Relaxed structures: amorphous Al0.9Zn0.1O1.45 on GaN

The learned potential PET-MAD made the insulator by melting and quenching. DFT then relaxed each cell, the stacks only partly.

A periodic stack with two interfaces, and hydrogen caps where the channel is cut (Al48Ga120H18N120O86Zn5), relaxed in r2SCAN:
397
Lattice="9.5674 5.5237 0 -9.5674 5.5237 0 0 0 45.422" pbc="T T T"
Ga -3.193 5.519 0.028
Ga 6.346 5.563 0.008
Ga 1.567 8.21 0.008
Ga -1.533 8.288 0.016
Ga 1.601 2.723 0.097
Ga -1.59 2.778 0.095
Ga -0.023 5.503 0.103
Ga 9.492 5.531 0.059
N -3.247 1.9 0.604
N -4.816 4.635 0.63
N 4.739 4.614 0.552
N 3.189 7.314 0.586
N -6.309 7.355 0.634
N -3.135 7.352 0.632
N 1.545 10.094 0.605
N -0.019 1.838 0.72
N -1.623 4.603 0.695
N 1.559 4.564 0.684
N 7.923 4.609 0.686
N 0.01 7.334 0.702
Ga 4.77 4.605 2.54
Ga -0.001 1.842 2.632
Ga -3.204 1.851 2.575
Ga -4.788 4.607 2.582
Ga -1.599 4.606 2.625
Ga 1.596 4.602 2.606
Ga 7.966 4.604 2.607
Ga -6.358 7.362 2.583
Ga -3.182 7.365 2.58
Ga 0.001 7.366 2.621
Ga 3.194 7.351 2.553
Ga 1.587 10.121 2.577
N 0 0 3.237
N -4.784 2.762 3.237
N -1.595 2.762 3.237
N 1.595 2.762 3.237
N 4.784 2.762 3.237
N -6.378 5.524 3.237
N -3.189 5.524 3.237
N 0 5.524 3.237
N 3.189 5.524 3.237
N 6.378 5.524 3.237
N -1.595 8.286 3.237
N 1.595 8.286 3.237
Ga 0 0 5.194
Ga -4.784 2.762 5.194
Ga -1.595 2.762 5.194
Ga 1.595 2.762 5.194
Ga 4.784 2.762 5.194
Ga -6.378 5.524 5.194
Ga -3.189 5.524 5.194
Ga 0 5.524 5.194
Ga 3.189 5.524 5.194
Ga 6.378 5.524 5.194
Ga -1.595 8.286 5.194
Ga 1.595 8.286 5.194
N -3.189 1.841 5.835
N 0 1.841 5.835
N 3.189 1.841 5.835
N -7.973 4.603 5.835
N -4.784 4.603 5.835
N -1.595 4.603 5.835
N 1.595 4.603 5.835
N 4.784 4.603 5.835
N 7.973 4.603 5.835
N -3.189 7.365 5.835
N 0 7.365 5.835
N 3.189 7.365 5.835
Ga -3.189 1.841 7.791
Ga 0 1.841 7.791
Ga 3.189 1.841 7.791
Ga -7.973 4.603 7.791
Ga -4.784 4.603 7.791
Ga -1.595 4.603 7.791
Ga 1.595 4.603 7.791
Ga 4.784 4.603 7.791
Ga 7.973 4.603 7.791
Ga -3.189 7.365 7.791
Ga 0 7.365 7.791
Ga 3.189 7.365 7.791
N 0 0 8.432
N -4.784 2.762 8.432
N -1.595 2.762 8.432
N 1.595 2.762 8.432
N 4.784 2.762 8.432
N -6.378 5.524 8.432
N -3.189 5.524 8.432
N 0 5.524 8.432
N 3.189 5.524 8.432
N 6.378 5.524 8.432
N -1.595 8.286 8.432
N 1.595 8.286 8.432
Ga 0 0 10.389
Ga -4.784 2.762 10.389
Ga -1.595 2.762 10.389
Ga 1.595 2.762 10.389
Ga 4.784 2.762 10.389
Ga -6.378 5.524 10.389
Ga -3.189 5.524 10.389
Ga 0 5.524 10.389
Ga 3.189 5.524 10.389
Ga 6.378 5.524 10.389
Ga -1.595 8.286 10.389
Ga 1.595 8.286 10.389
N -3.189 1.841 11.029
N 0 1.841 11.029
N 3.189 1.841 11.029
N -7.973 4.603 11.029
N -4.784 4.603 11.029
N -1.595 4.603 11.029
N 1.595 4.603 11.029
N 4.784 4.603 11.029
N 7.973 4.603 11.029
N -3.189 7.365 11.029
N 0 7.365 11.029
N 3.189 7.365 11.029
H -3.189 1.841 12.049
H 0 1.841 12.049
H 3.189 1.841 12.049
H -7.973 4.603 12.049
H -1.595 4.603 12.049
H 4.784 4.603 12.049
H -3.189 7.365 12.049
H 0 7.365 12.049
H 3.189 7.365 12.049
H -3.189 1.841 16.009
H 0 1.841 16.009
H 3.189 1.841 16.009
H -7.973 4.603 16.009
H -1.595 4.603 16.009
H 4.784 4.603 16.009
H -3.189 7.365 16.009
H 0 7.365 16.009
H 3.189 7.365 16.009
N -3.189 1.841 17.029
N 0 1.841 17.029
N 3.189 1.841 17.029
N -7.973 4.603 17.029
N -4.784 4.603 17.029
N -1.595 4.603 17.029
N 1.595 4.603 17.029
N 4.784 4.603 17.029
N 7.973 4.603 17.029
N -3.189 7.365 17.029
N 0 7.365 17.029
N 3.189 7.365 17.029
Ga 0 0 17.669
Ga -4.784 2.762 17.669
Ga -1.595 2.762 17.669
Ga 1.595 2.762 17.669
Ga 4.784 2.762 17.669
Ga -6.378 5.524 17.669
Ga -3.189 5.524 17.669
Ga 0 5.524 17.669
Ga 3.189 5.524 17.669
Ga 6.378 5.524 17.669
Ga -1.595 8.286 17.669
Ga 1.595 8.286 17.669
N 0 0 19.626
N -4.784 2.762 19.626
N -1.595 2.762 19.626
N 1.595 2.762 19.626
N 4.784 2.762 19.626
N -6.378 5.524 19.626
N -3.189 5.524 19.626
N 0 5.524 19.626
N 3.189 5.524 19.626
N 6.378 5.524 19.626
N -1.595 8.286 19.626
N 1.595 8.286 19.626
Ga -3.189 1.841 20.266
Ga 0 1.841 20.266
Ga 3.189 1.841 20.266
Ga -7.973 4.603 20.266
Ga -4.784 4.603 20.266
Ga -1.595 4.603 20.266
Ga 1.595 4.603 20.266
Ga 4.784 4.603 20.266
Ga 7.973 4.603 20.266
Ga -3.189 7.365 20.266
Ga 0 7.365 20.266
Ga 3.189 7.365 20.266
N -3.189 1.841 22.223
N 0 1.841 22.223
N 3.189 1.841 22.223
N -7.973 4.603 22.223
N -4.784 4.603 22.223
N -1.595 4.603 22.223
N 1.595 4.603 22.223
N 4.784 4.603 22.223
N 7.973 4.603 22.223
N -3.189 7.365 22.223
N 0 7.365 22.223
N 3.189 7.365 22.223
Ga 0 0 22.863
Ga -4.784 2.762 22.863
Ga -1.595 2.762 22.863
Ga 1.595 2.762 22.863
Ga 4.784 2.762 22.863
Ga -6.378 5.524 22.863
Ga -3.189 5.524 22.863
Ga 0 5.524 22.863
Ga 3.189 5.524 22.863
Ga 6.378 5.524 22.863
Ga -1.595 8.286 22.863
Ga 1.595 8.286 22.863
N 0 0 24.82
N -4.784 2.762 24.82
N -1.595 2.762 24.82
N 1.595 2.762 24.82
N 4.784 2.762 24.82
N -6.378 5.524 24.82
N -3.189 5.524 24.82
N 0 5.524 24.82
N 3.189 5.524 24.82
N 6.378 5.524 24.82
N -1.595 8.286 24.82
N 1.595 8.286 24.82
Ga 0.011 1.846 25.404
Ga -1.599 4.609 25.418
Ga 1.605 4.599 25.44
Ga 1.599 10.121 25.421
Ga 3.197 1.852 25.477
Ga -4.774 4.603 25.464
Ga 4.779 4.605 25.514
Ga -3.201 7.363 25.51
Ga 0.001 7.371 25.492
Ga 3.198 7.363 25.485
Ga 6.363 7.369 25.462
Ga -1.593 10.126 25.455
N 0.032 1.852 27.309
N -7.947 4.588 27.336
N -1.589 4.611 27.326
N -3.217 1.87 27.428
N 3.212 1.875 27.435
N -4.754 4.623 27.4
N 1.638 4.591 27.358
N 3.217 7.366 27.442
N -1.572 10.136 27.402
N 4.795 4.638 27.529
N -3.214 7.366 27.501
N 0.009 7.372 27.503
Ga -1.56 2.768 27.882
Ga -9.501 5.534 27.926
Ga 1.582 2.767 28.025
Ga -6.359 5.529 27.963
Ga 0.025 5.475 27.971
Ga 6.428 5.574 28.041
Ga -4.798 2.817 28.135
Ga -3.149 5.493 28.079
Ga 3.145 5.542 28.117
Ga -1.607 8.3 28.099
Ga 1.637 8.321 28.058
Ga 4.755 2.782 28.208
O 0.205 0.31 29.735
O -1.474 2.571 29.715
O 0.024 4.86 29.678
O -6.561 5.499 29.757
O 1.653 2.679 29.897
O -2.852 5.06 29.875
O 2.603 5.577 29.944
O 6.822 5.567 29.95
O 1.943 8.419 29.879
O -1.901 8.476 29.925
O -4.968 3.143 29.957
O 4.825 3.148 30.081
Al -1.268 0.987 30.446
Al 6.361 3.95 30.593
Al -1.363 4.164 30.575
Al -7.779 6.482 30.65
Al 1.494 4.263 30.77
Al -6.553 4.002 30.899
Al 2.21 7.017 30.922
Al -3.888 4.084 31
O 0.611 6.778 31.518
Zn -0.826 8.039 31.454
O -7.871 4.963 31.807
O 2.893 1.683 31.893
Al 4.157 3.018 31.933
O -2.5 3.553 31.861
O -0.028 4.207 31.943
O -5.194 4.731 31.943
O -0.511 1.177 32.01
O 5.785 3.942 32.244
O 2.747 4.253 32.225
O 3.087 7.809 32.201
O -1.129 9.641 32.502
O -1.739 6.598 32.617
Al -0.193 5.822 32.732
Al 0.214 10.763 32.753
Al -5.859 6.035 32.916
Zn -1.045 2.771 32.97
O -4.587 7.261 33.128
Al 6.992 4.205 33.575
Al -2.997 6.886 33.8
Al 2.122 4.605 33.923
Al 3.373 7.49 33.935
O 0.831 5.839 34.089
O -8.848 5.396 34.343
O 6.609 5.641 34.335
O 5.038 8.123 34.319
O 1.272 3.23 34.504
O -5.972 5.234 34.523
O -3.13 5.323 34.601
O 3.405 5.788 34.594
O -1.609 2.564 34.731
O -2.409 8.319 34.712
Al -4.522 4.267 34.914
Al 6.478 7.19 35
O 2.354 8.434 35.043
Al -7.567 4.64 35.123
Al -0.035 2.863 35.609
Zn 0.43 5.877 36.049
Al -2.358 4.924 36.224
O -0.724 4.37 36.311
Al 3.648 5.731 36.406
Al -1.578 8.314 36.415
O -3.859 3.982 36.548
O 0.147 7.704 36.564
O -1.265 10.167 36.602
O 0.336 1.628 36.676
O 6.138 6.917 36.724
O 2.076 5.037 36.817
O -2.22 6.552 36.817
O 4.931 4.619 36.916
O 1.609 10.092 36.853
Al 1.803 8.288 37.013
O 3.479 7.374 37.147
Al 6.653 5.221 37.186
Al -9.412 5.579 37.235
Al -4.537 2.72 37.719
O -2.869 8.722 37.767
Al 4.911 3.392 38.315
Al -2.843 6.86 38.441
Al 1.889 4.486 38.455
O -4.713 7.125 38.46
O -5.565 3.999 38.626
O 7.141 5.415 38.9
O 1.416 8.3 38.899
O 0.062 0.476 39.024
O 3.539 4.388 39.021
O -3.232 5.25 39.15
O 0.572 5.502 39.139
O 1.288 3.056 39.233
O -3.759 2.362 39.289
O -1.259 3.025 39.317
Al -5.063 5.616 39.39
O -1.45 7.609 39.372
Al -1.512 1.257 39.573
O -6.897 5.71 39.659
Al 0.238 7.153 39.669
Al -2.203 9.302 39.706
Al 2.552 9.435 39.673
Al 1.403 1.382 39.764
O 5.648 3.551 40.06
Al -2.672 3.812 40.058
Al -0.007 4.075 40.181
Al 4.272 4.517 40.642
Al 4.847 7.675 40.806
O 3.32 8.666 41.105
O -1.444 4.647 41.174
O 4.452 6.091 41.194
O -1.678 1.249 41.258
O -4.789 5.722 41.304
O -1.506 9.417 41.308
O 0.469 7.255 41.428
O 1.301 1.766 41.474
O -3.594 3.315 41.536
O 3.552 3.298 41.626
O 1.055 4.565 41.583
O 1.195 9.947 41.951
Zn -4.856 7.406 42.082
Al -0.138 8.774 42.245
Al 2.01 3.349 42.381
Al -4.355 4.508 42.541
Al 1.17 6.079 42.677
Al 2.639 9.114 42.739
Zn 6.815 3.935 42.847
Al -8.219 6.132 42.796
Al -1.646 1.21 42.921
Al -1.514 4.538 42.911
O 2.491 5.191 43.537
O -6.739 5.347 43.546
O -1.516 2.878 43.633
O -5.27 3.309 43.556
O -3.08 5.186 43.576
O 6.627 5.741 43.62
O 1.609 7.883 43.569
O -4.144 8.298 43.585
O -0.204 0.392 43.656
O -0.269 5.545 43.677
O -1.14 8.567 43.687
O 1.732 2.316 43.759
Ga -4.86 2.813 45.346
Ga 3.094 5.463 45.263
Ga -4.707 8.286 45.346
Ga -6.425 5.526 45.404

A periodic stack with two interfaces, and hydrogen caps where the channel is cut (Al48Ga120H18N120O86Zn5), relaxed in r2SCAN:
397
Lattice="9.5674 5.5237 0 -9.5674 5.5237 0 0 0 46.9135" pbc="T T T"
Ga 1.517 2.803 0.007
Ga -1.624 2.777 0.129
Ga 6.391 5.512 0.109
Ga 0.036 5.551 0.096
Ga -6.385 5.546 0.252
N 3.135 7.39 0.51
N -1.533 10.101 0.539
N 3.168 1.887 0.558
N -4.798 4.587 0.633
N -1.623 4.657 0.595
N 1.597 10.117 0.612
N -0.016 1.84 0.695
N 1.625 4.611 0.704
N 4.769 4.628 0.692
N -3.258 7.364 0.668
N -0.023 7.38 0.712
N 6.358 7.363 0.724
Ga 3.173 7.368 2.53
Ga -1.577 10.115 2.543
Ga 0 1.837 2.609
Ga 3.19 1.869 2.588
Ga -4.771 4.594 2.604
Ga -1.6 4.619 2.577
Ga 1.603 4.608 2.615
Ga 4.776 4.607 2.608
Ga -3.195 7.364 2.584
Ga -0.004 7.373 2.607
Ga 6.373 7.364 2.633
Ga 1.579 10.112 2.594
N 0 0 3.237
N -4.784 2.762 3.237
N -1.595 2.762 3.237
N 1.595 2.762 3.237
N 4.784 2.762 3.237
N -6.378 5.524 3.237
N -3.189 5.524 3.237
N 0 5.524 3.237
N 3.189 5.524 3.237
N 6.378 5.524 3.237
N -1.595 8.286 3.237
N 1.595 8.286 3.237
Ga 0 0 5.194
Ga -4.784 2.762 5.194
Ga -1.595 2.762 5.194
Ga 1.595 2.762 5.194
Ga 4.784 2.762 5.194
Ga -6.378 5.524 5.194
Ga -3.189 5.524 5.194
Ga 0 5.524 5.194
Ga 3.189 5.524 5.194
Ga 6.378 5.524 5.194
Ga -1.595 8.286 5.194
Ga 1.595 8.286 5.194
N -3.189 1.841 5.835
N 0 1.841 5.835
N 3.189 1.841 5.835
N -7.973 4.603 5.835
N -4.784 4.603 5.835
N -1.595 4.603 5.835
N 1.595 4.603 5.835
N 4.784 4.603 5.835
N 7.973 4.603 5.835
N -3.189 7.365 5.835
N 0 7.365 5.835
N 3.189 7.365 5.835
Ga -3.189 1.841 7.791
Ga 0 1.841 7.791
Ga 3.189 1.841 7.791
Ga -7.973 4.603 7.791
Ga -4.784 4.603 7.791
Ga -1.595 4.603 7.791
Ga 1.595 4.603 7.791
Ga 4.784 4.603 7.791
Ga 7.973 4.603 7.791
Ga -3.189 7.365 7.791
Ga 0 7.365 7.791
Ga 3.189 7.365 7.791
N 0 0 8.432
N -4.784 2.762 8.432
N -1.595 2.762 8.432
N 1.595 2.762 8.432
N 4.784 2.762 8.432
N -6.378 5.524 8.432
N -3.189 5.524 8.432
N 0 5.524 8.432
N 3.189 5.524 8.432
N 6.378 5.524 8.432
N -1.595 8.286 8.432
N 1.595 8.286 8.432
Ga 0 0 10.389
Ga -4.784 2.762 10.389
Ga -1.595 2.762 10.389
Ga 1.595 2.762 10.389
Ga 4.784 2.762 10.389
Ga -6.378 5.524 10.389
Ga -3.189 5.524 10.389
Ga 0 5.524 10.389
Ga 3.189 5.524 10.389
Ga 6.378 5.524 10.389
Ga -1.595 8.286 10.389
Ga 1.595 8.286 10.389
N -3.189 1.841 11.029
N 0 1.841 11.029
N 3.189 1.841 11.029
N -7.973 4.603 11.029
N -4.784 4.603 11.029
N -1.595 4.603 11.029
N 1.595 4.603 11.029
N 4.784 4.603 11.029
N 7.973 4.603 11.029
N -3.189 7.365 11.029
N 0 7.365 11.029
N 3.189 7.365 11.029
H -3.189 1.841 12.049
H 0 1.841 12.049
H 3.189 1.841 12.049
H -7.973 4.603 12.049
H -1.595 4.603 12.049
H 4.784 4.603 12.049
H -3.189 7.365 12.049
H 0 7.365 12.049
H 3.189 7.365 12.049
H -3.189 1.841 16.009
H 0 1.841 16.009
H 3.189 1.841 16.009
H -7.973 4.603 16.009
H -1.595 4.603 16.009
H 4.784 4.603 16.009
H -3.189 7.365 16.009
H 0 7.365 16.009
H 3.189 7.365 16.009
N -3.189 1.841 17.029
N 0 1.841 17.029
N 3.189 1.841 17.029
N -7.973 4.603 17.029
N -4.784 4.603 17.029
N -1.595 4.603 17.029
N 1.595 4.603 17.029
N 4.784 4.603 17.029
N 7.973 4.603 17.029
N -3.189 7.365 17.029
N 0 7.365 17.029
N 3.189 7.365 17.029
Ga 0 0 17.669
Ga -4.784 2.762 17.669
Ga -1.595 2.762 17.669
Ga 1.595 2.762 17.669
Ga 4.784 2.762 17.669
Ga -6.378 5.524 17.669
Ga -3.189 5.524 17.669
Ga 0 5.524 17.669
Ga 3.189 5.524 17.669
Ga 6.378 5.524 17.669
Ga -1.595 8.286 17.669
Ga 1.595 8.286 17.669
N 0 0 19.626
N -4.784 2.762 19.626
N -1.595 2.762 19.626
N 1.595 2.762 19.626
N 4.784 2.762 19.626
N -6.378 5.524 19.626
N -3.189 5.524 19.626
N 0 5.524 19.626
N 3.189 5.524 19.626
N 6.378 5.524 19.626
N -1.595 8.286 19.626
N 1.595 8.286 19.626
Ga -3.189 1.841 20.266
Ga 0 1.841 20.266
Ga 3.189 1.841 20.266
Ga -7.973 4.603 20.266
Ga -4.784 4.603 20.266
Ga -1.595 4.603 20.266
Ga 1.595 4.603 20.266
Ga 4.784 4.603 20.266
Ga 7.973 4.603 20.266
Ga -3.189 7.365 20.266
Ga 0 7.365 20.266
Ga 3.189 7.365 20.266
N -3.189 1.841 22.223
N 0 1.841 22.223
N 3.189 1.841 22.223
N -7.973 4.603 22.223
N -4.784 4.603 22.223
N -1.595 4.603 22.223
N 1.595 4.603 22.223
N 4.784 4.603 22.223
N 7.973 4.603 22.223
N -3.189 7.365 22.223
N 0 7.365 22.223
N 3.189 7.365 22.223
Ga 0 0 22.863
Ga -4.784 2.762 22.863
Ga -1.595 2.762 22.863
Ga 1.595 2.762 22.863
Ga 4.784 2.762 22.863
Ga -6.378 5.524 22.863
Ga -3.189 5.524 22.863
Ga 0 5.524 22.863
Ga 3.189 5.524 22.863
Ga 6.378 5.524 22.863
Ga -1.595 8.286 22.863
Ga 1.595 8.286 22.863
N 0 0 24.82
N -4.784 2.762 24.82
N -1.595 2.762 24.82
N 1.595 2.762 24.82
N 4.784 2.762 24.82
N -6.378 5.524 24.82
N -3.189 5.524 24.82
N 0 5.524 24.82
N 3.189 5.524 24.82
N 6.378 5.524 24.82
N -1.595 8.286 24.82
N 1.595 8.286 24.82
Ga -3.18 1.853 25.435
Ga -7.975 4.606 25.444
Ga -4.78 4.6 25.45
Ga -1.581 10.12 25.429
Ga 0.003 1.849 25.496
Ga 3.191 1.845 25.481
Ga -1.59 4.6 25.474
Ga 1.596 4.606 25.488
Ga 4.769 4.588 25.5
Ga -3.19 7.369 25.485
Ga 0.004 7.365 25.451
Ga 3.187 7.356 25.461
N -1.558 10.105 27.35
N -3.161 1.851 27.363
N -7.976 4.615 27.378
N -4.765 4.572 27.384
N -1.568 4.591 27.425
N 1.604 4.619 27.439
N 3.191 7.338 27.411
N -6.361 7.354 27.422
N -3.162 7.365 27.447
N 0.031 7.374 27.384
N 0.017 1.859 27.466
N 4.769 4.563 27.514
Ga 6.413 5.511 27.886
Ga -9.556 5.529 28.037
Ga -6.377 5.504 27.983
Ga -3.167 5.498 28.044
Ga -1.551 8.283 28.015
Ga 1.62 8.314 28
Ga 4.792 8.254 27.979
Ga -1.58 2.768 28.101
Ga 1.631 2.774 28.134
Ga 0.009 5.538 28.053
Ga 3.167 5.521 28.14
Ga -4.779 8.21 28.178
O 6.802 5.673 29.673
O -6.244 5.267 29.793
O 4.842 7.772 29.798
O 1.769 2.939 29.909
O -3.254 5.404 29.863
O 9.443 5.456 29.87
O -0.169 5.847 29.867
O 1.63 8.344 29.857
O -1.204 8.502 29.877
O -1.869 2.843 29.977
O -4.761 7.759 29.992
O 3.068 5.535 30.072
Al 6.45 7.235 30.442
Al 0.153 7.479 30.495
Al 7.867 4.563 30.61
Al -4.733 5.953 30.668
Zn -1.654 4.721 30.814
Al -6.696 3.925 30.972
Al 2.368 4.098 31.031
Al 3.99 6.734 31.029
Al 0.44 0.4 31.443
Al -4.426 8.465 31.646
O 6.57 3.936 31.685
O -5.177 4.56 31.805
O 5.572 6.508 31.83
O 3.054 7.879 31.935
O 1.537 10.114 31.956
O 3.765 3.927 32.111
O 8.332 5.609 32.109
O 0.296 7.264 32.229
O 1.145 4.256 32.311
O -4.27 6.819 32.272
O 1.328 1.4 32.544
O -1.428 5.025 32.651
Al 6.535 5.344 32.875
Al 0.232 5.634 33.14
Al 1.78 7.747 33.125
Al -4.638 5.367 33.269
Al 1.181 2.883 33.462
Al -7.753 5.318 33.618
O 1.924 6.162 33.81
O -0.458 2.968 34.041
O -6.12 5.822 34.135
O 5.809 4.315 34.18
Zn 3.322 4.771 34.182
O 6.774 6.57 34.207
O 1.447 9.09 34.249
Zn -0.965 1.181 34.311
Al -1.701 4.262 34.325
O -3.591 4.403 34.297
O 2.531 2.978 34.636
O 0.702 0.459 34.842
O -0.493 5.523 34.858
Al -6.005 7.2 35.324
Al -3.023 8.692 35.389
O -1.25 8.059 35.496
Al 5.841 5.875 35.563
O 4.045 5.957 35.621
O -4.344 7.59 35.608
Al 0.42 8.784 35.654
Al -3.919 3.614 35.953
O -2.052 3.694 36.023
O 3.789 8.832 36.029
Al -0.485 6.527 36.271
O 1.19 7.311 36.335
O 6.848 4.61 36.425
Al 3.062 7.226 36.477
Al -8.661 6.003 36.59
O -6.877 6.241 36.651
O 6.065 7.353 36.708
O 0.186 9.942 36.917
O -0.633 1.171 37.169
Al -1.854 2.435 37.219
Al -5.974 4.719 37.252
O -4.212 4.843 37.252
Al 8.126 4.911 37.667
O -1.118 6.405 37.913
O 3.452 7.043 38.202
Zn -2.658 5.163 38.397
O -6.968 4.193 38.497
Zn 5.181 6.469 38.587
O -1.803 3.363 38.674
O 6.922 5.715 38.763
O -1.411 9.086 38.954
Al -0.537 7.526 39.277
Al 2.693 8.239 39.402
O 1.113 7.567 39.727
Al 6.86 4.352 39.958
Al -1.311 2.946 40.284
O -3.563 5.321 40.253
O -3.784 8.439 40.373
O 5.089 5.343 40.477
O 3.941 8.511 40.631
O -0.113 1.736 40.699
O 2.696 3.229 40.75
O -1.325 6.847 40.758
O -2.937 2.483 40.965
Al -4.188 3.822 41.039
Al 4.27 3.827 41.019
O -0.313 4.241 40.964
Al -3.097 6.893 40.951
O 7.553 5.225 41.361
Al 6.135 6.367 41.527
Al 1.147 3.186 41.557
Al -0.11 5.822 41.882
Al -0.509 0.537 41.962
O 0.719 10.416 42.646
O 1.295 4.738 42.681
O -3.602 6.978 42.677
O 4.5 3.811 42.791
O -3.955 4.287 42.778
O 0.533 7.396 42.815
O 1.019 1.914 42.924
O 5.416 6.386 43.106
O -1.463 1.363 43.255
O -1.233 5.655 43.305
Al 1.253 8.893 43.42
Al -2.925 5.603 43.556
Al -4.891 7.771 43.638
Al -7.684 5.956 43.665
O -6.774 4.153 43.924
O -6.104 6.606 43.95
Al -5.03 4.141 44.173
Al 4.879 4.925 44.182
Al -0.141 2.058 44.343
Al 6.586 7.144 44.309
Al 1.643 4.714 44.372
Al -0.363 6.992 44.351
O -4.449 2.701 45.05
O 3.255 5.234 44.997
O 0.665 0.58 45.118
O 5.038 3.184 45.091
O -3.838 5.338 45.056
O 0.694 8.484 45.087
O -1.664 2.56 45.239
O 1.08 3.213 45.161
O 6.217 5.632 45.223
O -1.81 7.374 45.238
O 0.602 5.822 45.272
Ga 0.064 0.039 46.809
Ga -3.229 5.578 46.82
Ga -1.63 8.202 46.843
Ga 1.466 8.288 46.784
Ga 4.811 2.826 46.871
Ga 3.192 5.515 46.884
Ga 4.806 8.245 46.888
